Relaxed structures from a DFT study of these cases:
- MoF6 adsorbed on a full inhibitor layer of ethanol (bound by EtOH + OH* → C2H5O* + H2O; 5.4 per nm²) on amorphous Al2O3 with 7.2 OH per nm²
- the reaction [C2H5O]* + MoF6 → F* + [C2H5O]MoF5 at a full inhibitor layer of ethanol (bound by EtOH + OH* → C2H5O* + H2O; 5.4 per nm²) on amorphous Al2O3 with 7.2 OH per nm²
- the reaction O-H* + MoF6 → O-MoF5* + HF at a full inhibitor layer of ethanol (bound by EtOH + OH* → C2H5O* + H2O; 5.4 per nm²) on amorphous Al2O3 with 7.2 OH per nm²
- the reaction MoF6 → MoF5* + F* at a full inhibitor layer of ethanol (bound by EtOH + OH* → C2H5O* + H2O; 5.4 per nm²) on amorphous Al2O3 with 7.2 OH per nm²
- MoF6 adsorbed on a full inhibitor layer of ethanol (bound by EtOH + OH* → C2H5O* + H2O; 5.4 per nm²), less one molecule per cell, on amorphous Al2O3 with 7.2 OH per nm²
- the reaction [C2H5O]* + MoF6 → F* + [C2H5O]MoF5 at a full inhibitor layer of ethanol (bound by EtOH + OH* → C2H5O* + H2O; 5.4 per nm²), less one molecule per cell, on amorphous Al2O3 with 7.2 OH per nm²
- the reaction O-H* + MoF6 → O-MoF5* + HF at a full inhibitor layer of ethanol (bound by EtOH + OH* → C2H5O* + H2O; 5.4 per nm²), less one molecule per cell, on amorphous Al2O3 with 7.2 OH per nm²
- the reaction MoF6 → MoF5* + F* at a full inhibitor layer of ethanol (bound by EtOH + OH* → C2H5O* + H2O; 5.4 per nm²), less one molecule per cell, on amorphous Al2O3 with 7.2 OH per nm²

They can include metastable forms and reference structures, such as a clean host or a free molecule. Learned potentials proposed many of the starting structures, and made any amorphous part.

A slab (Al36C12F6H38MoO61), relaxed in r2SCAN+rVV10 with the first 52 atoms held:
154
Lattice="10.3634 0 0 -0.0736 10.699 0 0 0 30" pbc="T T F"
H 0.559 4.656 6
H 9.607 0.713 6.199
H 5.632 10.403 6.731
O 0.467 5.129 6.829
O 9.748 10.666 6.761
H 9.216 6.821 7.071
O 5.081 10.394 7.52
H 5.85 3.325 7.611
H 1.074 0.032 7.696
O 8.667 6.339 7.703
O 9.895 2.857 7.856
O 7.309 9.059 7.923
O 7.394 1.112 8.008
O 5.21 2.731 8.013
O 2.407 3.369 8.13
Al 9.449 4.684 8.081
Al 1.776 5.05 8.104
O 2.843 6.349 8.106
Al 8.641 10.293 8.097
O 1.708 0.529 8.281
Al 1.059 2.227 8.485
Al 5.694 1.061 8.626
O 7.882 4.029 8.639
O 9.609 8.793 8.656
Al 8.473 2.212 8.85
Al 5.698 9.097 8.78
Al 8.071 7.672 8.858
O 3.776 9.044 9.201
Al 3.864 3.176 9.336
O 0.419 4.942 9.326
O 9.387 0.712 9.424
Al 3.141 7.388 9.432
O 4.031 1.361 9.509
O 6.329 7.542 9.528
Al 2.936 10.63 9.5
O 5.972 10.427 9.972
Al 6.879 4.149 10.114
O 0.801 2.328 10.245
O 5.134 4.168 10.174
Al 10.305 8.272 10.16
O 1.593 7.613 10.329
O 9.011 7.104 10.36
O 7.605 2.534 10.503
O 2.728 4.054 10.619
Al 0.226 0.58 10.739
O 4.096 6.629 10.674
Al 0.954 4.024 10.781
O 1.936 10.629 10.955
O 7.274 5.504 11.122
Al 5.875 6.843 11.183
O 9.971 9.604 11.252
Al 4.009 4.947 11.604
Al 5.871 10.118 11.644
Al 8.896 5.923 11.697
O 10.086 4.569 11.963
Al 8.002 1.815 12.098
Al 2.004 7.276 12.078
O 9.719 1.3 12.211
O 6.364 8.461 12.219
O 4.378 10.563 12.513
O 6.868 0.541 12.6
O 2.488 5.641 12.583
O 5.236 5.962 12.611
O 0.304 7.444 12.672
Al 2.543 10.431 12.678
O 4.489 3.572 12.759
Al 10.116 9.153 12.905
O 2.746 8.559 13.045
O 7.575 3.122 13.158
O 2.296 1.474 13.322
O 8.651 5.947 13.502
O 0.899 10.266 13.527
Al 0.361 1.249 13.745
Al 3.517 2.561 13.797
Al 5.995 3.354 13.783
Al 9.75 4.369 13.852
Al 7.098 8.549 13.908
Al 5.396 0.241 14.035
O 8.843 8.608 13.953
Al 2.29 5.412 14.318
Al 5.14 6.183 14.306
O 0.171 2.893 14.356
Al 9.967 7.07 14.438
O 5.062 1.913 14.495
O 0.599 5.548 14.585
O 3.507 6.634 14.845
O 6.508 7.159 14.786
O 6.648 10.021 14.848
O 2.941 3.856 14.925
O 6.022 4.739 14.906
Al 2.842 8.375 14.899
O 3.936 9.948 14.938
O 9.441 0.833 15.011
Al 7.641 5.632 15.043
O 0.982 8.098 15.163
O 8.633 4.181 15.344
Al 8.084 0.044 15.791
Al 9.277 2.552 15.764
O 8.863 6.748 15.893
H 4.003 10.084 15.897
H 0.778 8.506 16.014
O 7.63 1.717 16.343
C 2.811 3.503 16.354
H 3.326 2.548 16.477
H 1.751 3.358 16.571
F 2.938 8.467 16.631
H 5.681 2.085 16.89
H 4.508 4.689 16.96
H 2.953 5.527 17.113
O 8.385 9.671 17.088
O 10.232 2.675 17.219
C 3.454 4.561 17.216
H 9.848 5.485 17.187
C 9.276 6.417 17.216
C 6.687 2.214 17.301
H 6.86 3.291 17.395
F 2.021 0.389 17.475
H 9.92 7.219 17.592
H 0.003 9.372 17.604
H 7.408 5.466 17.728
F 4.41 10.53 17.759
H 9.843 0.286 17.923
C 9.472 9.927 17.947
C 8.048 6.284 18.089
H 7.479 7.215 18.07
H 4.74 7.723 18.056
H 3.385 4.249 18.257
H 6.63 0.454 18.538
C 9.913 3.016 18.533
C 6.803 1.525 18.641
H 8.973 3.59 18.587
H 0.836 4.759 18.676
H 2.408 7.175 18.689
F 3.599 1.939 18.842
Mo 3.083 0.149 18.962
H 7.789 1.672 19.075
H 9.758 2.108 19.137
H 8.318 6.041 19.119
C 4.517 7.492 19.096
H 1.581 3.249 19.221
C 0.652 3.82 19.204
O 2.723 9.1 19.182
H 6.056 1.928 19.328
H 4.733 6.438 19.281
C 3.05 7.73 19.375
H 8.948 8.442 19.43
C 9.165 9.51 19.373
H 5.144 8.097 19.75
H 8.297 10.051 19.751
F 1.673 0.681 20.021
H 10.014 9.728 20.026
H 0.375 4.05 20.236
F 4.268 0.112 20.392
H 2.773 7.496 20.407

A slab (Al36C10FH33O60), relaxed in r2SCAN+rVV10 with the first 52 atoms held:
140
Lattice="10.3634 0 0 -0.0736 10.699 0 0 0 30" pbc="T T F"
H 0.559 4.656 6
H 9.607 0.713 6.199
H 5.632 10.403 6.731
O 0.467 5.129 6.829
O 9.748 10.666 6.761
H 9.216 6.821 7.071
O 5.081 10.394 7.52
H 5.85 3.325 7.611
H 1.074 0.032 7.696
O 8.667 6.339 7.703
O 9.895 2.857 7.856
O 7.309 9.059 7.923
O 7.394 1.112 8.008
O 5.21 2.731 8.013
O 2.407 3.369 8.13
Al 9.449 4.684 8.081
Al 1.776 5.05 8.104
O 2.843 6.349 8.106
Al 8.641 10.293 8.097
O 1.708 0.529 8.281
Al 1.059 2.227 8.485
Al 5.694 1.061 8.626
O 7.882 4.029 8.639
O 9.609 8.793 8.656
Al 8.473 2.212 8.85
Al 5.698 9.097 8.78
Al 8.071 7.672 8.858
O 3.776 9.044 9.201
Al 3.864 3.176 9.336
O 0.419 4.942 9.326
O 9.387 0.712 9.424
Al 3.141 7.388 9.432
O 4.031 1.361 9.509
O 6.329 7.542 9.528
Al 2.936 10.63 9.5
O 5.972 10.427 9.972
Al 6.879 4.149 10.114
O 0.801 2.328 10.245
O 5.134 4.168 10.174
Al 10.305 8.272 10.16
O 1.593 7.613 10.329
O 9.011 7.104 10.36
O 7.605 2.534 10.503
O 2.728 4.054 10.619
Al 0.226 0.58 10.739
O 4.096 6.629 10.674
Al 0.954 4.024 10.781
O 1.936 10.629 10.955
O 7.274 5.504 11.122
Al 5.875 6.843 11.183
O 9.971 9.604 11.252
Al 4.009 4.947 11.604
Al 5.873 10.112 11.639
Al 8.896 5.924 11.699
O 10.087 4.571 11.962
Al 8 1.814 12.096
Al 2.007 7.276 12.083
O 9.718 1.303 12.201
O 6.368 8.457 12.213
O 4.381 10.562 12.499
O 6.864 0.541 12.599
O 2.495 5.644 12.597
O 5.234 5.966 12.616
O 0.309 7.446 12.68
Al 2.547 10.427 12.681
O 4.483 3.575 12.756
Al 10.116 9.153 12.906
O 2.749 8.556 13.053
O 7.568 3.121 13.15
O 2.293 1.476 13.316
O 8.653 5.95 13.502
O 0.899 10.264 13.529
Al 0.358 1.249 13.731
Al 3.514 2.563 13.791
Al 5.99 3.364 13.773
Al 9.753 4.375 13.85
Al 7.1 8.54 13.9
Al 5.406 0.251 14.015
O 8.845 8.607 13.958
O 0.161 2.889 14.35
Al 2.293 5.417 14.335
Al 5.137 6.188 14.314
Al 9.972 7.068 14.449
O 5.063 1.919 14.487
O 0.599 5.539 14.588
O 6.513 7.155 14.784
O 6.638 10.007 14.836
O 2.933 3.846 14.933
O 6.014 4.74 14.906
O 3.508 6.64 14.876
Al 2.841 8.384 14.915
O 3.921 9.988 14.906
O 9.411 0.83 14.965
Al 7.638 5.633 15.045
O 0.994 8.076 15.181
O 8.621 4.177 15.328
Al 9.233 2.539 15.721
Al 8.08 0.026 15.764
O 8.871 6.732 15.902
H 3.919 10.116 15.866
H 0.832 8.4 16.077
O 7.592 1.699 16.299
C 2.742 3.432 16.337
H 3.261 2.473 16.441
H 1.676 3.273 16.505
F 2.936 8.6 16.635
H 5.926 2.845 16.655
H 4.381 4.641 17.059
O 8.431 9.684 17.065
H 5.387 0.434 17.167
C 6.616 2.206 17.212
O 10.157 2.614 17.199
H 2.791 5.405 17.236
H 9.839 5.471 17.223
C 9.27 6.407 17.234
C 3.328 4.453 17.278
H 9.913 7.206 17.61
H 0.027 9.233 17.557
H 10.046 0.227 17.718
H 7.394 5.467 17.742
C 5.866 1.089 17.9
C 9.574 9.913 17.859
H 7.124 2.832 17.952
C 8.03 6.291 18.093
H 7.461 7.221 18.051
H 3.248 4.074 18.298
H 6.537 0.473 18.5
H 5.084 1.494 18.545
C 9.733 2.772 18.52
H 9.078 3.654 18.627
H 9.138 1.904 18.851
H 8.287 6.072 19.131
H 1.1 3.857 19.2
H 1.249 2.097 19.33
C 9.276 9.668 19.325
C 0.561 2.94 19.445
H 8.927 8.647 19.483
H 8.497 10.348 19.675
H 10.171 9.828 19.932
H 0.249 2.994 20.49

A slab (Al36C10F6H34MoO61), relaxed in r2SCAN+rVV10 with the first 52 atoms held:
148
Lattice="10.3634 0 0 -0.0736 10.699 0 0 0 27.5" pbc="T T F"
H 0.559 4.656 6
H 9.607 0.713 6.199
H 5.632 10.403 6.731
O 0.467 5.129 6.829
O 9.748 10.666 6.761
H 9.216 6.821 7.071
O 5.081 10.394 7.52
H 5.85 3.325 7.611
H 1.074 0.032 7.696
O 8.667 6.339 7.703
O 9.895 2.857 7.856
O 7.309 9.059 7.923
O 7.394 1.112 8.008
O 5.21 2.731 8.013
O 2.407 3.369 8.13
Al 9.449 4.684 8.081
Al 1.776 5.05 8.104
O 2.843 6.349 8.106
Al 8.641 10.293 8.097
O 1.708 0.529 8.281
Al 1.059 2.227 8.485
Al 5.694 1.061 8.626
O 7.882 4.029 8.639
O 9.609 8.793 8.656
Al 8.473 2.212 8.85
Al 5.698 9.097 8.78
Al 8.071 7.672 8.858
O 3.776 9.044 9.201
Al 3.864 3.176 9.336
O 0.419 4.942 9.326
O 9.387 0.712 9.424
Al 3.141 7.388 9.432
O 4.031 1.361 9.509
O 6.329 7.542 9.528
Al 2.936 10.63 9.5
O 5.972 10.427 9.972
Al 6.879 4.149 10.114
O 0.801 2.328 10.245
O 5.134 4.168 10.174
Al 10.305 8.272 10.16
O 1.593 7.613 10.329
O 9.011 7.104 10.36
O 7.605 2.534 10.503
O 2.728 4.054 10.619
Al 0.226 0.58 10.739
O 4.096 6.629 10.674
Al 0.954 4.024 10.781
O 1.936 10.629 10.955
O 7.274 5.504 11.122
Al 5.875 6.843 11.183
O 9.971 9.604 11.252
Al 4.009 4.947 11.604
Al 5.88 10.116 11.638
Al 8.89 5.933 11.721
O 10.077 4.572 11.96
Al 8.012 1.814 12.092
Al 2.006 7.267 12.078
O 9.723 1.295 12.2
O 6.365 8.452 12.202
O 4.385 10.568 12.489
O 6.872 0.547 12.593
O 2.494 5.637 12.596
O 5.228 5.983 12.624
O 4.522 3.577 12.741
O 0.302 7.434 12.673
Al 2.555 10.418 12.675
Al 10.123 9.147 12.903
O 2.757 8.544 13.043
O 7.623 3.106 13.191
O 2.297 1.478 13.296
O 8.635 5.939 13.538
O 0.911 10.259 13.523
Al 0.378 1.248 13.714
Al 3.542 2.552 13.745
Al 6.024 3.366 13.784
Al 9.691 4.37 13.852
Al 7.087 8.505 13.877
O 8.833 8.623 13.939
Al 5.403 0.246 14.015
O 0.117 2.881 14.337
Al 2.279 5.401 14.329
Al 5.149 6.17 14.327
Al 9.968 7.045 14.44
O 5.078 1.92 14.474
O 0.585 5.519 14.589
O 6.501 7.165 14.836
O 6.635 9.981 14.806
O 2.895 3.802 14.882
O 6.021 4.729 14.908
O 3.503 6.611 14.893
Al 2.852 8.381 14.905
O 3.92 10.001 14.883
O 9.456 0.798 14.976
O 1.003 8.073 15.155
Al 7.631 5.655 15.252
O 8.633 4.185 15.393
Al 9.204 2.507 15.692
Al 8.037 10.651 15.695
O 8.92 6.825 15.94
H 3.944 10.064 15.856
H 0.802 8.459 16.016
H 2.854 2.19 16.181
C 2.565 3.248 16.2
O 7.596 1.604 16.276
H 1.486 3.284 16.32
H 8.629 7.683 16.317
O 2.998 8.707 16.673
H 4.989 1.015 16.937
O 8.502 9.443 16.862
H 6.398 3.032 17.114
H 4.382 3.975 17.09
F 6.964 5.607 17.237
H 0.006 10.303 17.209
O 10.01 2.541 17.273
C 3.307 3.989 17.276
H 2.981 5.028 17.333
C 6.818 2.058 17.386
H 1.964 7.187 17.621
C 5.723 1.078 17.743
H 0.259 4.474 17.664
H 3.719 7.089 17.7
C 2.88 7.802 17.723
C 9.637 9.643 17.699
H 6.131 0.081 17.933
H 10.118 8.667 17.863
F 6.022 7.883 18.014
C 9.988 3.674 18.089
H 8.978 4.121 18.103
H 7.488 2.209 18.239
H 3.11 3.525 18.245
H 5.202 1.408 18.644
F 8.432 7.081 18.8
H 8.902 0.54 18.886
Mo 6.721 6.455 18.931
F 5.045 5.715 19.037
C 9.241 10.239 19.034
C 2.872 8.517 19.059
H 2.031 9.212 19.114
H 3.794 9.09 19.181
H 1.047 2.882 19.501
C 0.058 3.346 19.502
H 8.496 9.613 19.527
F 7.379 4.914 19.701
H 10.11 10.331 19.691
H 2.79 7.805 19.884
H 9.723 2.645 19.964
H 0.094 4.25 20.115
F 6.507 7.312 20.526

A slab (Al36C10F6H34MoO61), relaxed in r2SCAN+rVV10 with the first 52 atoms held:
148
Lattice="10.3634 0 0 -0.0736 10.699 0 0 0 27.5" pbc="T T F"
H 0.559 4.656 6
H 9.607 0.713 6.199
H 5.632 10.403 6.731
O 0.467 5.129 6.829
O 9.748 10.666 6.761
H 9.216 6.821 7.071
O 5.081 10.394 7.52
H 5.85 3.325 7.611
H 1.074 0.032 7.696
O 8.667 6.339 7.703
O 9.895 2.857 7.856
O 7.309 9.059 7.923
O 7.394 1.112 8.008
O 5.21 2.731 8.013
O 2.407 3.369 8.13
Al 9.449 4.684 8.081
Al 1.776 5.05 8.104
O 2.843 6.349 8.106
Al 8.641 10.293 8.097
O 1.708 0.529 8.281
Al 1.059 2.227 8.485
Al 5.694 1.061 8.626
O 7.882 4.029 8.639
O 9.609 8.793 8.656
Al 8.473 2.212 8.85
Al 5.698 9.097 8.78
Al 8.071 7.672 8.858
O 3.776 9.044 9.201
Al 3.864 3.176 9.336
O 0.419 4.942 9.326
O 9.387 0.712 9.424
Al 3.141 7.388 9.432
O 4.031 1.361 9.509
O 6.329 7.542 9.528
Al 2.936 10.63 9.5
O 5.972 10.427 9.972
Al 6.879 4.149 10.114
O 0.801 2.328 10.245
O 5.134 4.168 10.174
Al 10.305 8.272 10.16
O 1.593 7.613 10.329
O 9.011 7.104 10.36
O 7.605 2.534 10.503
O 2.728 4.054 10.619
Al 0.226 0.58 10.739
O 4.096 6.629 10.674
Al 0.954 4.024 10.781
O 1.936 10.629 10.955
O 7.274 5.504 11.122
Al 5.875 6.843 11.183
O 9.971 9.604 11.252
Al 4.009 4.947 11.604
Al 5.88 10.118 11.639
Al 8.892 5.931 11.72
O 10.075 4.567 11.96
Al 8.013 1.815 12.093
Al 2.004 7.267 12.077
O 9.725 1.298 12.202
O 6.364 8.452 12.203
O 4.385 10.565 12.494
O 6.873 0.549 12.592
O 2.492 5.637 12.591
O 5.227 5.983 12.624
O 4.529 3.575 12.736
O 0.297 7.432 12.668
Al 2.553 10.417 12.675
Al 10.124 9.145 12.903
O 2.753 8.544 13.043
O 7.629 3.111 13.19
O 2.299 1.475 13.294
O 8.631 5.933 13.539
O 0.909 10.26 13.525
Al 0.377 1.252 13.719
Al 3.545 2.55 13.737
Al 6.028 3.365 13.783
Al 9.683 4.359 13.854
Al 7.086 8.503 13.879
O 8.832 8.62 13.937
Al 5.403 0.241 14.022
Al 2.271 5.398 14.323
Al 5.146 6.167 14.327
O 0.126 2.882 14.351
Al 9.962 7.041 14.433
O 5.08 1.919 14.471
O 0.578 5.517 14.585
O 6.497 7.163 14.837
O 6.641 9.982 14.808
O 2.89 3.8 14.864
O 6.021 4.728 14.908
O 3.498 6.605 14.888
Al 2.849 8.375 14.904
O 3.926 9.988 14.893
O 9.461 0.806 14.986
O 0.998 8.07 15.147
Al 7.628 5.649 15.251
O 8.63 4.18 15.405
Al 9.225 2.513 15.728
Al 8.049 10.646 15.698
O 8.913 6.822 15.936
H 3.955 10.05 15.865
H 0.796 8.453 16.009
H 2.669 2.167 16.122
C 2.568 3.257 16.189
O 7.607 1.58 16.321
H 8.623 7.682 16.313
H 1.522 3.463 16.398
O 2.99 8.68 16.677
H 4.941 1.074 16.85
H 4.544 3.669 16.924
O 8.521 9.432 16.857
H 0.079 10.193 17.124
C 3.506 3.836 17.211
O 10.044 2.559 17.294
H 6.474 2.951 17.331
H 3.347 4.91 17.312
F 6.967 5.603 17.263
H 0.077 5.26 17.354
C 6.823 1.922 17.466
H 1.915 7.144 17.555
C 5.66 0.975 17.665
H 3.663 7.019 17.668
C 2.834 7.746 17.696
C 9.689 9.592 17.656
H 5.928 10.636 17.724
H 10.116 8.596 17.839
F 5.944 7.863 17.959
H 3.326 3.375 18.184
H 8.657 3.778 18.219
C 9.71 3.461 18.308
C 0.191 4.731 18.303
H 7.468 1.907 18.35
H 1.243 4.496 18.469
H 5.146 1.21 18.599
H 9.138 0.59 18.817
F 8.366 7.181 18.81
Mo 6.679 6.488 18.925
F 5.017 5.711 19.025
C 9.373 10.256 18.981
H 10.224 5.391 19.11
C 2.809 8.414 19.056
H 1.978 9.12 19.118
H 3.736 8.968 19.22
H 9.809 2.959 19.282
H 8.575 9.717 19.495
H 10.255 10.271 19.626
F 7.354 4.994 19.766
H 2.697 7.673 19.851
F 6.416 7.382 20.492

A slab (Al36C10F6H34MoO61), relaxed in r2SCAN+rVV10 with the first 52 atoms held:
148
Lattice="10.3634 0 0 -0.0736 10.699 0 0 0 27.5" pbc="T T F"
H 0.559 4.656 6
H 9.607 0.713 6.199
H 5.632 10.403 6.731
O 0.467 5.129 6.829
O 9.748 10.666 6.761
H 9.216 6.821 7.071
O 5.081 10.394 7.52
H 5.85 3.325 7.611
H 1.074 0.032 7.696
O 8.667 6.339 7.703
O 9.895 2.857 7.856
O 7.309 9.059 7.923
O 7.394 1.112 8.008
O 5.21 2.731 8.013
O 2.407 3.369 8.13
Al 9.449 4.684 8.081
Al 1.776 5.05 8.104
O 2.843 6.349 8.106
Al 8.641 10.293 8.097
O 1.708 0.529 8.281
Al 1.059 2.227 8.485
Al 5.694 1.061 8.626
O 7.882 4.029 8.639
O 9.609 8.793 8.656
Al 8.473 2.212 8.85
Al 5.698 9.097 8.78
Al 8.071 7.672 8.858
O 3.776 9.044 9.201
Al 3.864 3.176 9.336
O 0.419 4.942 9.326
O 9.387 0.712 9.424
Al 3.141 7.388 9.432
O 4.031 1.361 9.509
O 6.329 7.542 9.528
Al 2.936 10.63 9.5
O 5.972 10.427 9.972
Al 6.879 4.149 10.114
O 0.801 2.328 10.245
O 5.134 4.168 10.174
Al 10.305 8.272 10.16
O 1.593 7.613 10.329
O 9.011 7.104 10.36
O 7.605 2.534 10.503
O 2.728 4.054 10.619
Al 0.226 0.58 10.739
O 4.096 6.629 10.674
Al 0.954 4.024 10.781
O 1.936 10.629 10.955
O 7.274 5.504 11.122
Al 5.875 6.843 11.183
O 9.971 9.604 11.252
Al 4.009 4.947 11.604
Al 5.88 10.116 11.638
Al 8.891 5.933 11.72
O 10.077 4.572 11.96
Al 8.011 1.813 12.092
Al 2.006 7.268 12.078
O 9.723 1.296 12.2
O 6.365 8.451 12.201
O 4.385 10.568 12.489
O 6.872 0.547 12.592
O 2.494 5.638 12.594
O 5.228 5.983 12.624
O 4.522 3.577 12.742
O 0.301 7.435 12.673
Al 2.555 10.418 12.676
Al 10.123 9.147 12.903
O 2.757 8.545 13.043
O 7.622 3.105 13.191
O 2.296 1.478 13.296
O 8.635 5.939 13.538
O 0.91 10.259 13.523
Al 0.378 1.249 13.715
Al 3.541 2.552 13.746
Al 6.023 3.366 13.784
Al 9.691 4.37 13.852
Al 7.087 8.505 13.877
O 8.832 8.623 13.939
Al 5.401 0.246 14.017
O 0.118 2.881 14.338
Al 2.277 5.403 14.327
Al 5.148 6.17 14.327
Al 9.966 7.045 14.439
O 5.077 1.921 14.475
O 0.584 5.519 14.589
O 6.5 7.165 14.835
O 6.633 9.98 14.806
O 2.893 3.804 14.88
O 6.021 4.73 14.909
O 3.502 6.611 14.892
Al 2.851 8.381 14.905
O 3.917 10.003 14.883
O 9.455 0.798 14.976
O 1.002 8.074 15.154
Al 7.631 5.654 15.252
O 8.632 4.184 15.394
Al 9.202 2.507 15.692
Al 8.037 10.649 15.695
O 8.919 6.824 15.94
H 3.938 10.065 15.856
H 0.8 8.458 16.016
H 2.815 2.198 16.184
C 2.565 3.266 16.205
O 7.596 1.599 16.282
H 1.491 3.341 16.343
H 8.626 7.683 16.315
O 3.001 8.706 16.672
H 4.98 1.027 16.929
O 8.502 9.438 16.86
H 4.423 3.949 17.043
H 6.413 3.022 17.149
F 6.961 5.616 17.244
H 0.016 10.278 17.203
O 10.008 2.542 17.272
C 3.355 3.986 17.263
H 3.054 5.032 17.332
C 6.821 2.038 17.399
H 0.153 4.511 17.639
H 1.94 7.205 17.622
C 5.715 1.063 17.735
H 3.693 7.085 17.716
C 2.862 7.809 17.727
C 9.639 9.628 17.696
H 6.112 0.058 17.903
H 10.108 8.648 17.864
C 9.962 3.669 18.093
F 6.046 7.893 18.073
H 3.178 3.523 18.235
H 8.927 4.049 18.168
H 7.491 2.164 18.257
H 5.201 1.379 18.645
F 8.453 7.052 18.821
H 8.918 0.537 18.876
F 5.053 5.713 19.039
Mo 6.737 6.438 18.95
C 9.251 10.235 19.028
C 2.853 8.533 19.058
H 2.021 9.24 19.102
H 3.782 9.095 19.183
H 1.142 2.972 19.426
C 0.125 3.365 19.48
H 8.503 9.616 19.527
F 7.38 4.883 19.703
H 10.122 10.326 19.682
H 2.757 7.828 19.887
H 9.866 2.614 19.97
H 0.129 4.266 20.097
F 6.538 7.262 20.566

A slab (Al36C10F6H34MoO61), relaxed in r2SCAN+rVV10 with the first 52 atoms held:
148
Lattice="10.3634 0 0 -0.0736 10.699 0 0 0 27.5" pbc="T T F"
H 0.559 4.656 6
H 9.607 0.713 6.199
H 5.632 10.403 6.731
O 0.467 5.129 6.829
O 9.748 10.666 6.761
H 9.216 6.821 7.071
O 5.081 10.394 7.52
H 5.85 3.325 7.611
H 1.074 0.032 7.696
O 8.667 6.339 7.703
O 9.895 2.857 7.856
O 7.309 9.059 7.923
O 7.394 1.112 8.008
O 5.21 2.731 8.013
O 2.407 3.369 8.13
Al 9.449 4.684 8.081
Al 1.776 5.05 8.104
O 2.843 6.349 8.106
Al 8.641 10.293 8.097
O 1.708 0.529 8.281
Al 1.059 2.227 8.485
Al 5.694 1.061 8.626
O 7.882 4.029 8.639
O 9.609 8.793 8.656
Al 8.473 2.212 8.85
Al 5.698 9.097 8.78
Al 8.071 7.672 8.858
O 3.776 9.044 9.201
Al 3.864 3.176 9.336
O 0.419 4.942 9.326
O 9.387 0.712 9.424
Al 3.141 7.388 9.432
O 4.031 1.361 9.509
O 6.329 7.542 9.528
Al 2.936 10.63 9.5
O 5.972 10.427 9.972
Al 6.879 4.149 10.114
O 0.801 2.328 10.245
O 5.134 4.168 10.174
Al 10.305 8.272 10.16
O 1.593 7.613 10.329
O 9.011 7.104 10.36
O 7.605 2.534 10.503
O 2.728 4.054 10.619
Al 0.226 0.58 10.739
O 4.096 6.629 10.674
Al 0.954 4.024 10.781
O 1.936 10.629 10.955
O 7.274 5.504 11.122
Al 5.875 6.843 11.183
O 9.971 9.604 11.252
Al 4.009 4.947 11.604
Al 5.88 10.114 11.638
Al 8.89 5.935 11.722
O 10.076 4.57 11.959
Al 8.012 1.811 12.091
Al 2.006 7.268 12.077
O 9.725 1.297 12.199
O 6.363 8.45 12.203
O 4.385 10.569 12.49
O 6.873 0.545 12.592
O 2.493 5.637 12.592
O 5.228 5.982 12.624
O 4.526 3.574 12.738
O 0.302 7.434 12.671
Al 2.555 10.416 12.675
Al 10.124 9.145 12.904
O 2.757 8.545 13.041
O 7.63 3.096 13.204
O 2.295 1.479 13.297
O 8.637 5.942 13.538
O 0.911 10.26 13.522
Al 0.38 1.25 13.709
Al 3.545 2.55 13.741
Al 6.026 3.368 13.783
Al 9.68 4.378 13.851
Al 7.087 8.498 13.88
O 8.832 8.627 13.94
Al 5.404 0.243 14.018
O 0.107 2.882 14.337
Al 2.276 5.403 14.325
Al 5.15 6.168 14.328
Al 9.961 7.041 14.436
O 5.08 1.919 14.474
O 0.583 5.515 14.591
O 6.498 7.164 14.844
O 6.637 9.979 14.807
O 2.889 3.801 14.873
O 6.015 4.725 14.91
O 3.501 6.609 14.89
Al 2.851 8.378 14.903
O 3.923 9.997 14.885
O 9.452 0.796 14.97
O 1.001 8.072 15.146
Al 7.614 5.656 15.316
O 8.627 4.184 15.402
Al 9.181 2.502 15.66
Al 8.046 10.632 15.695
O 8.93 6.827 15.942
H 3.945 10.056 15.858
H 0.801 8.448 16.012
H 2.794 2.193 16.174
C 2.569 3.266 16.2
O 7.616 1.588 16.305
H 1.497 3.365 16.347
H 8.643 7.684 16.328
O 2.987 8.704 16.672
H 4.976 1.027 16.898
O 8.518 9.432 16.861
H 4.445 3.934 17.002
H 6.415 3.01 17.155
C 3.383 3.969 17.249
F 6.979 5.609 17.202
H 0.026 10.275 17.226
O 10.013 2.552 17.258
H 3.088 5.015 17.339
C 6.814 2.023 17.408
H 0.002 4.55 17.585
H 1.914 7.21 17.619
C 5.701 1.047 17.713
H 3.667 7.062 17.692
C 2.849 7.798 17.721
C 9.645 9.623 17.709
H 6.091 0.037 17.872
H 10.115 8.644 17.878
C 9.912 3.667 18.079
F 6.064 7.906 18.123
H 3.232 3.494 18.219
H 8.85 3.97 18.171
H 7.461 2.14 18.284
H 5.177 1.351 18.622
F 8.487 7.001 18.805
H 8.898 0.519 18.893
F 5.088 5.667 19.006
Mo 6.762 6.418 18.961
C 9.241 10.22 19.041
C 2.862 8.509 19.059
H 2.047 9.234 19.113
H 3.805 9.046 19.185
H 1.186 3.132 19.37
C 0.139 3.428 19.448
H 8.494 9.593 19.53
F 7.419 4.844 19.699
H 10.106 10.313 19.703
H 2.752 7.798 19.881
H 9.965 2.629 19.963
H 0.075 4.333 20.053
F 6.565 7.205 20.602
